Relaxed structures: Al0.4375Ga0.5625Sb/AlSb on In0.3125Ga0.6875Sb(001)

Each layer is strained to the substrate's lattice, and an alloy is one quasirandom cell.

Bulk Al0.4375Ga0.5625Sb, strained in its (001) plane (7 Al, 9 Ga and 16 Sb atoms), relaxed in r2SCAN+rVV10:
32
Lattice="8.8247 0 0 0 8.8247 0 0 0 12.076" pbc="T T T"
Ga 4.417 4.417 0.762
Al 8.821 4.417 0.761
Ga 4.417 8.82 0.762
Al 8.821 8.82 0.761
Sb 2.217 4.423 2.265
Sb 6.608 4.413 2.275
Sb 2.215 8.814 2.269
Sb 6.609 8.824 2.278
Al 2.213 2.209 3.777
Ga 6.611 2.209 3.778
Ga 2.213 6.616 3.778
Ga 6.611 6.616 3.778
Sb 4.423 2.207 5.292
Sb 8.815 2.215 5.28
Sb 4.413 6.618 5.283
Sb 8.824 6.61 5.271
Ga 4.417 4.417 6.785
Ga 8.82 4.417 6.785
Ga 4.417 8.821 6.784
Al 8.821 8.821 6.786
Sb 2.217 0 8.292
Sb 2.209 4.413 8.286
Sb 6.616 4.422 8.295
Sb 6.608 8.814 8.301
Al 2.212 2.208 9.808
Al 6.613 2.207 9.81
Al 2.211 6.617 9.806
Ga 6.611 6.616 9.808
Sb 0 2.206 11.322
Sb 4.413 2.208 11.337
Sb 4.422 6.617 11.328
Sb 8.815 6.618 11.313

A superlattice of the two layers (34 Al, 14 Ga and 48 Sb atoms), relaxed in r2SCAN:
96
Lattice="8.8247 0 0 0 8.8247 0 0 0 36.3999" pbc="T T T"
Al -0.001 4.416 0.749
Ga 4.416 4.416 0.749
Al -0.001 8.821 0.751
Ga 4.415 8.821 0.753
Sb 6.611 0 2.267
Sb 2.218 4.419 2.257
Sb 6.608 4.412 2.262
Sb 2.215 8.818 2.262
Al 2.213 2.209 3.772
Ga 6.61 2.209 3.77
Ga 2.214 6.615 3.768
Ga 6.611 6.615 3.769
Sb 4.423 2.207 5.288
Sb 8.813 2.214 5.275
Sb 0 6.611 5.265
Sb 4.413 6.618 5.278
Ga 4.417 4.417 6.784
Ga 8.819 4.418 6.781
Ga 4.418 8.82 6.783
Al 8.82 8.821 6.784
Sb 2.216 0 8.29
Sb 2.208 4.412 8.285
Sb 6.616 4.422 8.295
Sb 6.609 8.814 8.301
Al 2.212 2.208 9.807
Al 6.613 2.206 9.811
Al 2.21 6.617 9.804
Ga 6.611 6.616 9.808
Sb 0.001 2.206 11.32
Sb 4.412 2.209 11.335
Sb 4.421 6.616 11.325
Sb 8.814 6.618 11.31
Ga 4.418 4.417 12.838
Al 8.822 4.417 12.833
Ga 4.418 8.819 12.836
Al 8.822 8.82 12.833
Sb 2.215 4.423 14.34
Sb 6.611 4.413 14.35
Sb 2.215 8.814 14.341
Sb 6.611 -0.001 14.35
Al 2.212 2.206 15.85
Ga 6.612 2.207 15.853
Ga 2.212 6.618 15.853
Ga 6.612 6.618 15.854
Sb 4.419 2.206 17.371
Sb 8.818 2.207 17.36
Sb 0 6.618 17.357
Sb 4.412 6.619 17.367
Al 4.415 -0.001 18.886
Al 8.822 0 18.88
Al 4.415 4.413 18.886
Al 8.822 4.413 18.88
Sb 2.205 0 20.403
Sb 2.205 4.413 20.404
Sb 6.62 4.415 20.408
Sb 6.62 8.822 20.407
Al 2.205 2.206 21.927
Al 6.619 2.206 21.927
Al 2.205 6.619 21.928
Al 6.619 6.619 21.931
Sb 0 2.206 23.452
Sb 4.412 2.206 23.45
Sb 0.001 6.619 23.453
Sb 4.412 6.619 23.452
Al 0 0 24.975
Al 4.412 0 24.975
Al 0 4.412 24.975
Al 4.412 4.412 24.975
Sb 2.206 0 26.499
Sb 6.618 0 26.498
Sb 2.206 4.412 26.499
Sb 6.618 4.412 26.498
Al 2.206 2.206 28.022
Al 6.619 2.206 28.022
Al 2.206 6.619 28.022
Al 6.619 6.619 28.022
Sb 0 2.206 29.546
Sb 4.412 2.206 29.545
Sb 0 6.618 29.546
Sb 4.412 6.619 29.545
Al 0 0 31.07
Al 4.412 0 31.068
Al 0 4.412 31.071
Al 4.412 4.412 31.068
Sb 2.208 0 32.593
Sb 6.616 0.001 32.591
Sb 2.208 4.412 32.593
Sb 6.616 4.411 32.592
Al 2.209 2.206 34.118
Al 6.616 2.206 34.117
Al 2.208 6.619 34.116
Al 6.616 6.619 34.112
Sb 0 2.206 35.634
Sb 4.413 2.205 35.642
Sb 4.415 6.619 35.637
Sb 8.822 6.619 35.629
